Relaxed structures from a DFT study of Co on Pt's site at the intrinsic stacking fault on (111) in Pt (Fm-3m)

They can include metastable forms and reference structures, such as a clean host or a free molecule. Learned potentials proposed many of the starting structures, and made any amorphous part.

A guest at one site (CoPt131, net moment 9.7 μB), relaxed in r2SCAN:
132
Lattice="8.3613 -4.8274 0 0 9.6548 0 0 0 25.1164" pbc="T T T"
Pt 2.787 0.026 0.007
Pt 1.416 2.401 0.007
Pt 4.158 2.401 0.007
Pt 5.574 -3.218 2.239
Pt 1.413 -0.77 2.238
Pt 4.161 -0.77 2.238
Pt 6.968 -0.805 2.238
Pt 0.04 1.609 2.238
Co 2.787 1.609 2.238
Pt 5.535 1.609 2.238
Pt 1.413 3.989 2.238
Pt 4.161 3.989 2.238
Pt 6.968 4.023 2.238
Pt 0 6.437 2.239
Pt 2.787 6.436 2.238
Pt 6.985 -4.008 4.506
Pt 5.552 -1.601 4.506
Pt 8.345 -1.6 4.508
Pt 1.416 0.818 4.47
Pt 4.158 0.818 4.47
Pt 6.95 0.82 4.506
Pt 2.787 3.192 4.47
Pt 5.591 3.228 4.508
Pt 1.389 5.609 4.506
Pt 4.185 5.609 4.506
Pt 2.787 8.027 4.508
Pt 0.022 8.053 4.506
Pt 6.964 -2.41 6.784
Pt 0 0 6.784
Pt 2.787 0 6.757
Pt 5.574 0 6.784
Pt 8.356 0.002 6.784
Pt 1.393 2.414 6.757
Pt 4.181 2.414 6.757
Pt 6.972 2.417 6.784
Pt 2.787 4.828 6.784
Pt 5.579 4.829 6.784
Pt 1.395 7.236 6.784
Pt 4.18 7.236 6.784
Pt 1.395 -0.802 9.046
Pt 4.18 -0.802 9.046
Pt 0.003 1.609 9.046
Pt 2.787 1.609 9.032
Pt 5.571 1.609 9.046
Pt 1.395 4.02 9.046
Pt 4.179 4.02 9.046
Pt 5.574 -3.218 9.054
Pt 6.971 -0.806 9.058
Pt 6.965 4.021 9.058
Pt 0 6.437 9.054
Pt 2.787 6.44 9.058
Pt 1.394 0.805 11.347
Pt 4.18 0.805 11.347
Pt 2.787 3.218 11.347
Pt 6.968 -4.023 11.354
Pt 2.787 -1.608 11.351
Pt 5.575 -1.609 11.354
Pt 6.968 0.804 11.354
Pt 0.001 3.218 11.351
Pt 5.573 3.218 11.351
Pt 1.394 5.632 11.354
Pt 4.18 5.632 11.354
Pt 0 8.046 11.354
Pt 5.574 -3.218 13.685
Pt 1.394 -0.804 13.684
Pt 4.18 -0.804 13.684
Pt 6.967 -0.804 13.685
Pt 0.001 1.609 13.684
Pt 2.787 1.609 13.684
Pt 5.573 1.609 13.684
Pt 1.394 4.022 13.684
Pt 4.18 4.022 13.684
Pt 6.968 4.023 13.685
Pt 0 6.437 13.685
Pt 2.787 6.436 13.685
Pt 6.969 -4.022 15.984
Pt 2.787 -1.609 15.985
Pt 5.573 -1.608 15.984
Pt 1.395 0.805 15.99
Pt 4.18 0.805 15.99
Pt 6.967 0.805 15.984
Pt 0 3.218 15.985
Pt 2.787 3.217 15.99
Pt 5.574 3.218 15.985
Pt 1.394 5.631 15.984
Pt 4.181 5.631 15.984
Pt 0.001 8.046 15.984
Pt 4.181 -2.412 18.252
Pt 6.969 -2.415 18.252
Pt 0 0 18.255
Pt 2.787 0.001 18.26
Pt 5.574 0 18.255
Pt 1.395 2.413 18.26
Pt 4.179 2.413 18.26
Pt 6.967 2.413 18.252
Pt 0.001 4.827 18.252
Pt 2.787 4.827 18.255
Pt 5.573 4.827 18.252
Pt 1.393 7.242 18.252
Pt 5.574 -3.218 20.525
Pt 1.395 -0.802 20.533
Pt 4.179 -0.802 20.533
Pt 6.965 -0.803 20.521
Pt 0.003 1.61 20.533
Pt 2.787 1.609 20.549
Pt 5.571 1.61 20.533
Pt 1.395 4.02 20.533
Pt 4.18 4.02 20.533
Pt 6.971 4.024 20.521
Pt 0 6.437 20.525
Pt 2.787 6.433 20.521
Pt 5.578 -1.611 22.805
Pt 8.36 -1.609 22.805
Pt 1.393 0.804 22.833
Pt 4.181 0.804 22.833
Pt 6.971 0.802 22.805
Pt 2.787 3.219 22.833
Pt 5.575 3.219 22.805
Pt 8.357 3.217 22.805
Pt 1.394 5.636 22.805
Pt 4.18 5.636 22.805
Pt 6.964 5.629 22.805
Pt 2.787 8.045 22.805
Pt 4.185 -2.391 25.088
Pt 6.985 -2.429 25.088
Pt 5.59 -0.009 25.085
Pt 6.95 2.399 25.088
Pt 0.022 4.82 25.088
Pt 2.787 4.846 25.085
Pt 5.553 4.82 25.088
Pt 8.345 4.818 25.085
Pt 1.389 7.264 25.088

A guest at one site (CoPt131, net moment 9.3 μB), relaxed in r2SCAN:
132
Lattice="8.3613 -4.8274 0 0 9.6548 0 0 0 25.1164" pbc="T T T"
Pt 5.576 -3.219 2.238
Pt 1.394 -0.803 2.249
Pt 4.18 -0.804 2.243
Pt 6.969 -0.805 2.238
Pt 0.001 1.608 2.249
Pt 2.786 1.608 2.249
Pt 5.573 1.608 2.238
Pt 1.394 4.023 2.243
Pt 4.179 4.022 2.238
Pt 6.968 4.023 2.243
Pt 0 6.438 2.238
Pt 2.787 6.438 2.238
Pt 6.971 -4.023 4.527
Pt 2.786 -1.606 4.527
Pt 5.573 -1.608 4.513
Pt 1.394 0.805 4.545
Pt 4.177 0.804 4.527
Pt 6.968 0.805 4.515
Pt 0.002 3.216 4.527
Pt 2.785 3.216 4.527
Pt 5.575 3.219 4.513
Pt 1.394 5.631 4.513
Pt 4.181 5.632 4.515
Pt 0.001 8.049 4.527
Pt 4.184 -2.414 6.791
Pt 6.969 -2.414 6.794
Pt 0.001 0.001 6.827
Pt 2.786 0.001 6.827
Pt 5.577 -0.003 6.791
Pt 1.394 2.412 6.827
Pt 4.179 2.413 6.794
Pt 6.964 2.413 6.791
Pt 0.001 4.831 6.791
Pt 2.786 4.831 6.791
Pt 5.572 4.825 6.791
Pt 1.394 7.242 6.794
Pt 1.394 -0.782 9.112
Pt 4.198 -0.815 9.064
Pt 6.986 -0.811 9.061
Pt 0.02 1.598 9.112
Pt 2.767 1.598 9.112
Pt 5.56 1.597 9.061
Pt 8.358 1.628 9.061
Pt 1.394 4.043 9.064
Pt 4.162 4.016 9.061
Pt 6.95 4.013 9.064
Pt 5.589 6.424 9.061
Pt 2.791 6.455 9.061
Pt 5.583 -1.614 11.348
Pt 6.968 0.805 11.348
Pt 5.565 3.213 11.348
Pt 1.394 5.643 11.348
Pt 4.181 5.632 11.348
Pt 7.011 -4.031 11.356
Pt 2.772 -1.567 11.356
Co 1.394 0.805 11.413
Pt 4.137 0.796 11.356
Pt 0.029 3.185 11.356
Pt 2.758 3.185 11.356
Pt 0.015 8.087 11.356
Pt 1.394 -0.799 13.64
Pt 0.005 1.606 13.64
Pt 2.782 1.606 13.64
Pt 4.188 -0.809 13.675
Pt 6.977 -0.805 13.674
Pt 5.569 1.602 13.674
Pt 8.357 1.617 13.674
Pt 1.394 4.031 13.675
Pt 4.172 4.022 13.674
Pt 6.96 4.019 13.675
Pt 2.791 6.445 13.674
Pt 5.579 6.429 13.674
Pt 6.972 -4.025 15.972
Pt 2.787 -1.605 15.972
Pt 5.577 -1.611 15.975
Pt 1.394 0.805 15.953
Pt 4.177 0.803 15.972
Pt 6.968 0.805 15.978
Pt 0.004 3.216 15.972
Pt 2.784 3.216 15.972
Pt 5.571 3.217 15.975
Pt 1.394 5.635 15.975
Pt 4.181 5.632 15.978
Pt 0 8.05 15.972
Pt 4.182 -2.414 18.247
Pt 6.969 -2.414 18.242
Pt 0.001 0 18.239
Pt 2.786 0 18.239
Pt 5.575 -0.001 18.247
Pt 1.394 2.413 18.239
Pt 4.179 2.413 18.242
Pt 6.966 2.413 18.247
Pt 0.001 4.829 18.247
Pt 2.786 4.829 18.247
Pt 5.573 4.826 18.247
Pt 1.394 7.242 18.242
Pt 5.576 -3.219 20.52
Pt 1.394 -0.804 20.517
Pt 4.181 -0.805 20.52
Pt 6.969 -0.806 20.52
Pt 0.001 1.609 20.517
Pt 2.786 1.609 20.517
Pt 5.573 1.609 20.52
Pt 1.394 4.023 20.52
Pt 4.179 4.022 20.52
Pt 6.968 4.023 20.52
Pt 0 6.438 20.52
Pt 2.787 6.438 20.52
Pt 6.969 -4.023 22.8
Pt 2.787 -1.608 22.8
Pt 5.575 -1.61 22.799
Pt 1.394 0.805 22.802
Pt 4.179 0.804 22.8
Pt 6.968 0.805 22.798
Pt 0.001 3.218 22.8
Pt 2.786 3.218 22.8
Pt 5.573 3.218 22.799
Pt 1.394 5.633 22.799
Pt 4.181 5.632 22.798
Pt 0 8.047 22.8
Pt 4.181 -2.414 25.077
Pt 6.969 -2.414 25.079
Pt 0 0 25.084
Pt 2.787 0 25.084
Pt 5.574 0 25.077
Pt 1.394 2.414 25.084
Pt 4.18 2.413 25.079
Pt 6.968 2.414 25.077
Pt 0 4.827 25.077
Pt 2.787 4.827 25.077
Pt 5.574 4.827 25.077
Pt 1.394 7.242 25.079

A guest at one site (CoPt131, net moment 9.9 μB), relaxed in r2SCAN:
132
Lattice="8.3613 -4.8274 0 0 9.6548 0 0 0 25.1164" pbc="T T T"
Pt 5.574 -3.218 2.238
Pt 1.395 -0.802 2.248
Pt 4.179 -0.802 2.248
Pt 6.965 -0.803 2.234
Pt 0.003 1.61 2.248
Pt 5.571 1.61 2.248
Pt 1.395 4.02 2.248
Pt 4.18 4.02 2.248
Pt 6.971 4.025 2.234
Pt 0 6.437 2.238
Pt 2.787 6.433 2.234
Pt 2.787 1.609 2.267
Pt 2.787 -1.609 4.52
Pt 5.579 -1.611 4.519
Pt 6.972 0.801 4.519
Pt 0 3.218 4.52
Pt 5.574 3.218 4.52
Pt 8.356 3.217 4.519
Pt 1.395 5.637 4.519
Pt 4.179 5.637 4.519
Pt 6.964 5.628 4.519
Pt 1.393 0.804 4.552
Pt 4.181 0.804 4.552
Pt 2.787 3.219 4.552
Pt 4.185 -2.388 6.797
Pt 6.988 -2.43 6.797
Pt 2.787 0.03 6.841
Pt 5.592 -0.01 6.797
Pt 1.419 2.399 6.841
Pt 4.155 2.399 6.841
Pt 6.947 2.397 6.797
Pt 0.024 4.818 6.797
Pt 2.787 4.848 6.797
Pt 5.55 4.818 6.797
Pt 8.344 4.817 6.797
Pt 1.39 7.267 6.797
Pt 5.574 -3.218 9.048
Pt 0 6.437 9.048
Pt 1.41 -0.769 9.058
Pt 4.164 -0.769 9.058
Pt 6.974 -0.808 9.052
Pt 0.039 1.606 9.058
Co 2.787 1.609 9.083
Pt 5.535 1.606 9.058
Pt 1.416 3.991 9.058
Pt 4.158 3.991 9.058
Pt 6.961 4.019 9.052
Pt 2.787 6.444 9.052
Pt 6.98 -4.01 11.34
Pt 5.557 -1.605 11.34
Pt 8.351 -1.603 11.349
Pt 1.405 0.811 11.317
Pt 4.169 0.811 11.317
Pt 6.956 0.817 11.34
Pt 2.787 3.205 11.317
Pt 5.584 3.224 11.349
Pt 1.389 5.615 11.34
Pt 4.186 5.615 11.34
Pt 0.017 8.05 11.34
Pt 2.787 8.034 11.349
Pt 5.574 -3.218 13.673
Pt 1.393 -0.804 13.677
Pt 4.181 -0.804 13.677
Pt 6.968 -0.805 13.673
Pt 0 1.609 13.677
Pt 2.787 1.609 13.66
Pt 5.574 1.609 13.677
Pt 1.394 4.023 13.677
Pt 4.18 4.023 13.677
Pt 6.967 4.023 13.673
Pt 0 6.437 13.673
Pt 2.787 6.437 13.673
Pt 6.97 -4.022 15.976
Pt 5.572 -1.608 15.976
Pt 8.36 -1.608 15.98
Pt 1.396 0.806 15.975
Pt 4.178 0.806 15.975
Pt 6.966 0.806 15.976
Pt 2.787 3.215 15.975
Pt 5.576 3.219 15.98
Pt 1.394 5.63 15.976
Pt 4.181 5.63 15.976
Pt 0.002 8.047 15.976
Pt 2.787 8.044 15.98
Pt 4.181 -2.414 18.246
Pt 6.968 -2.414 18.246
Pt 0 0 18.248
Pt 2.787 0 18.248
Pt 5.575 0 18.248
Pt 1.394 2.413 18.248
Pt 4.18 2.413 18.248
Pt 6.968 2.414 18.246
Pt 0 4.827 18.246
Pt 2.787 4.828 18.248
Pt 5.574 4.827 18.246
Pt 1.393 7.241 18.246
Pt 5.574 -3.218 20.518
Pt 1.393 -0.803 20.523
Pt 4.181 -0.803 20.523
Pt 6.969 -0.805 20.521
Pt 0.001 1.608 20.523
Pt 2.787 1.609 20.526
Pt 5.573 1.608 20.523
Pt 1.395 4.023 20.523
Pt 4.179 4.023 20.523
Pt 6.966 4.022 20.521
Pt 0 6.437 20.518
Pt 2.787 6.438 20.521
Pt 2.787 -1.608 22.801
Pt 5.575 -1.609 22.799
Pt 1.393 0.804 22.808
Pt 4.181 0.804 22.808
Pt 6.968 0.804 22.799
Pt 0.001 3.218 22.801
Pt 2.787 3.218 22.808
Pt 5.573 3.218 22.801
Pt 8.36 3.218 22.799
Pt 1.394 5.633 22.799
Pt 4.18 5.633 22.799
Pt 6.967 5.631 22.799
Pt 4.181 -2.412 25.077
Pt 6.969 -2.415 25.077
Pt 0 0 25.082
Pt 2.787 0.002 25.088
Pt 5.574 0 25.082
Pt 1.395 2.413 25.088
Pt 4.179 2.413 25.088
Pt 6.966 2.412 25.077
Pt 0.002 4.827 25.077
Pt 2.787 4.827 25.082
Pt 5.572 4.827 25.077
Pt 1.393 7.243 25.077

A guest at one site (CoPt131, net moment 9.9 μB), relaxed in r2SCAN:
132
Lattice="8.3613 -4.8274 0 0 9.6548 0 0 0 25.1164" pbc="T T T"
Pt 5.572 -3.217 2.242
Pt 4.184 -0.807 2.243
Pt 6.968 -0.801 2.243
Pt 2.789 1.611 2.242
Pt 5.57 1.608 2.243
Pt 1.393 4.027 2.243
Pt 4.177 4.02 2.243
Pt 0 6.434 2.242
Pt 2.791 6.435 2.243
Pt 1.394 -0.805 2.27
Pt 0 1.609 2.27
Pt 6.967 4.023 2.27
Pt 2.803 -1.618 4.524
Pt 5.595 -1.617 4.527
Pt 4.164 0.79 4.527
Pt 6.964 0.827 4.527
Pt 0 3.236 4.524
Pt 2.766 3.211 4.527
Pt 5.558 3.209 4.524
Pt 4.198 5.618 4.527
Pt 1.397 5.654 4.527
Pt 6.991 -4.036 4.561
Pt 1.371 0.791 4.561
Pt 0 8.072 4.561
Pt 4.18 -2.413 6.789
Pt 6.988 -2.449 6.789
Co 0 0 6.791
Pt 2.747 0 6.789
Pt 5.574 0 6.79
Pt 1.374 2.379 6.789
Pt 4.181 2.414 6.789
Pt 6.988 2.448 6.789
Pt 0 4.827 6.789
Pt 2.787 4.827 6.79
Pt 5.615 4.828 6.789
Pt 1.373 7.276 6.789
Pt 5.559 -3.209 9.048
Pt 1.37 -0.791 9.011
Pt 4.163 -0.79 9.046
Pt 6.964 -0.827 9.046
Pt 0 1.582 9.011
Pt 2.803 1.618 9.048
Pt 5.596 1.617 9.046
Pt 1.397 4 9.046
Pt 4.198 4.037 9.046
Pt 6.992 4.037 9.011
Pt 0 6.418 9.048
Pt 2.766 6.444 9.046
Pt 6.969 -4.024 11.322
Pt 1.392 0.804 11.322
Pt 0 8.048 11.322
Pt 2.8 -1.617 11.351
Pt 5.579 -1.609 11.351
Pt 4.178 0.8 11.351
Pt 6.965 0.809 11.351
Pt 0 3.233 11.351
Pt 2.782 3.219 11.351
Pt 5.561 3.211 11.351
Pt 1.396 5.636 11.351
Pt 4.183 5.627 11.351
Pt 5.577 -3.22 13.677
Pt 1.392 -0.804 13.667
Pt 4.181 -0.806 13.685
Pt 6.969 -0.803 13.685
Pt 0 1.608 13.667
Pt 2.784 1.607 13.677
Pt 5.573 1.609 13.685
Pt 1.393 4.024 13.685
Pt 4.18 4.022 13.685
Pt 6.969 4.024 13.667
Pt 0 6.44 13.677
Pt 2.789 6.437 13.685
Pt 6.968 -4.023 15.977
Pt 2.783 -1.607 15.98
Pt 5.573 -1.61 15.983
Pt 1.393 0.804 15.977
Pt 4.181 0.806 15.983
Pt 6.969 0.803 15.983
Pt 0 3.214 15.98
Pt 2.789 3.218 15.983
Pt 5.578 3.221 15.98
Pt 1.392 5.631 15.983
Pt 4.18 5.634 15.983
Pt 0 8.046 15.977
Pt 4.18 -2.413 18.249
Pt 0 0 18.249
Pt 5.574 0 18.25
Pt 4.181 2.414 18.249
Pt 0 4.827 18.249
Pt 2.787 4.827 18.25
Pt 6.968 -2.415 18.25
Pt 2.786 0 18.25
Pt 1.393 2.412 18.25
Pt 6.969 2.415 18.25
Pt 5.575 4.828 18.25
Pt 1.393 7.242 18.25
Pt 5.575 -3.219 20.524
Pt 1.393 -0.804 20.529
Pt 4.181 -0.805 20.523
Pt 6.968 -0.804 20.523
Pt 0 1.609 20.529
Pt 2.787 1.609 20.524
Pt 5.574 1.609 20.523
Pt 1.393 4.023 20.523
Pt 4.181 4.022 20.523
Pt 6.968 4.023 20.529
Pt 0 6.437 20.524
Pt 2.787 6.437 20.523
Pt 6.969 -4.023 22.81
Pt 2.787 -1.609 22.805
Pt 5.576 -1.609 22.802
Pt 1.392 0.804 22.81
Pt 4.18 0.803 22.802
Pt 6.967 0.806 22.802
Pt 0 3.218 22.805
Pt 2.786 3.218 22.802
Pt 5.574 3.218 22.805
Pt 1.394 5.633 22.802
Pt 4.182 5.631 22.802
Pt 0 8.047 22.81
Pt 4.178 -2.412 25.075
Pt 6.969 -2.416 25.087
Pt 0 0 25.103
Pt 2.784 0 25.087
Pt 5.574 0 25.079
Pt 1.393 2.411 25.087
Pt 4.183 2.415 25.075
Pt 6.97 2.416 25.087
Pt 0 4.824 25.075
Pt 2.787 4.827 25.079
Pt 5.577 4.828 25.087
Pt 1.392 7.243 25.087

A guest at one site (CoPt131, net moment 9.7 μB), relaxed in r2SCAN:
132
Lattice="8.3613 -4.8274 0 0 9.6548 0 0 0 25.1164" pbc="T T T"
Pt 5.559 -3.209 2.231
Pt 1.371 -0.792 2.193
Pt 4.164 -0.79 2.228
Pt 6.964 -0.827 2.228
Pt 0 1.583 2.193
Pt 2.803 1.618 2.231
Pt 5.595 1.617 2.228
Pt 1.398 4.001 2.228
Pt 4.198 4.037 2.228
Pt 6.99 4.036 2.193
Pt 0 6.419 2.231
Pt 2.766 6.444 2.228
Pt 6.967 -4.023 4.485
Pt 2.788 -1.609 4.512
Pt 5.57 -1.608 4.512
Pt 1.394 0.805 4.485
Pt 4.184 0.808 4.512
Pt 6.969 0.8 4.512
Pt 0 3.219 4.512
Pt 2.792 3.22 4.512
Pt 5.574 3.218 4.512
Pt 1.393 5.627 4.512
Pt 4.177 5.635 4.512
Pt 0 8.045 4.485
Pt 4.184 -2.416 6.791
Pt 6.97 -2.416 6.779
Pt 0 0 6.764
Pt 2.784 -0.001 6.779
Pt 5.574 0 6.787
Pt 1.392 2.412 6.779
Pt 4.177 2.412 6.791
Pt 6.969 2.416 6.779
Pt 0 4.831 6.791
Pt 2.787 4.827 6.787
Pt 5.577 4.827 6.779
Pt 1.393 7.244 6.779
Pt 1.392 -0.804 9.047
Pt 0 1.608 9.047
Pt 6.969 4.023 9.047
Pt 5.575 -3.219 9.051
Pt 4.18 -0.804 9.054
Pt 6.968 -0.806 9.054
Pt 2.786 1.608 9.051
Pt 5.575 1.61 9.054
Pt 1.394 4.022 9.054
Pt 4.182 4.024 9.054
Pt 0 6.438 9.051
Pt 2.786 6.437 9.054
Pt 6.969 -4.023 11.351
Pt 2.788 -1.61 11.355
Pt 5.575 -1.609 11.354
Pt 1.393 0.804 11.351
Pt 4.18 0.804 11.354
Pt 6.967 0.806 11.354
Pt 0 3.219 11.355
Pt 2.786 3.218 11.354
Pt 5.573 3.218 11.355
Pt 1.394 5.633 11.354
Pt 4.181 5.631 11.354
Pt 0 8.047 11.351
Pt 5.573 -3.218 13.685
Pt 1.393 -0.804 13.689
Pt 4.18 -0.804 13.686
Pt 6.967 -0.806 13.686
Pt 0 1.608 13.689
Pt 2.788 1.61 13.685
Pt 5.575 1.609 13.686
Pt 1.394 4.022 13.686
Pt 4.181 4.024 13.686
Pt 6.969 4.023 13.689
Pt 0 6.436 13.685
Pt 2.786 6.437 13.686
Pt 6.969 -4.023 15.992
Pt 2.786 -1.608 15.988
Pt 5.575 -1.61 15.985
Pt 1.392 0.804 15.992
Pt 4.18 0.804 15.985
Pt 6.968 0.806 15.985
Pt 0 3.217 15.988
Pt 2.786 3.218 15.985
Pt 5.575 3.219 15.988
Pt 1.394 5.633 15.985
Pt 4.182 5.631 15.985
Pt 0 8.047 15.992
Pt 4.177 -2.412 18.249
Pt 4.184 2.416 18.249
Pt 0 4.824 18.249
Pt 6.969 -2.416 18.261
Pt 0 0 18.275
Pt 2.784 0.001 18.261
Pt 5.574 0 18.253
Pt 1.393 2.411 18.261
Pt 6.97 2.416 18.261
Pt 2.787 4.827 18.253
Pt 5.577 4.828 18.261
Pt 1.392 7.243 18.261
Pt 5.574 -3.218 20.528
Pt 4.184 -0.808 20.528
Pt 6.969 -0.8 20.528
Pt 2.788 1.609 20.528
Pt 5.57 1.608 20.528
Pt 1.393 4.027 20.528
Pt 4.177 4.02 20.528
Pt 0 6.436 20.528
Pt 2.792 6.435 20.528
Pt 1.394 -0.805 20.555
Pt 0 1.61 20.555
Pt 6.967 4.023 20.555
Pt 6.99 -4.036 22.846
Pt 2.803 -1.618 22.809
Pt 5.595 -1.617 22.812
Pt 1.371 0.792 22.846
Pt 4.164 0.79 22.812
Pt 6.964 0.827 22.812
Pt 0 3.236 22.809
Pt 2.766 3.211 22.812
Pt 5.559 3.209 22.809
Pt 4.198 5.618 22.812
Pt 1.398 5.654 22.812
Pt 0 8.072 22.846
Pt 4.181 -2.414 25.078
Pt 6.988 -2.448 25.078
Co 0 0 25.078
Pt 2.747 0 25.078
Pt 5.574 0 25.078
Pt 1.374 2.379 25.078
Pt 4.181 2.414 25.078
Pt 6.988 2.448 25.078
Pt 0 4.827 25.078
Pt 2.787 4.827 25.078
Pt 5.614 4.827 25.078
Pt 1.374 7.276 25.078
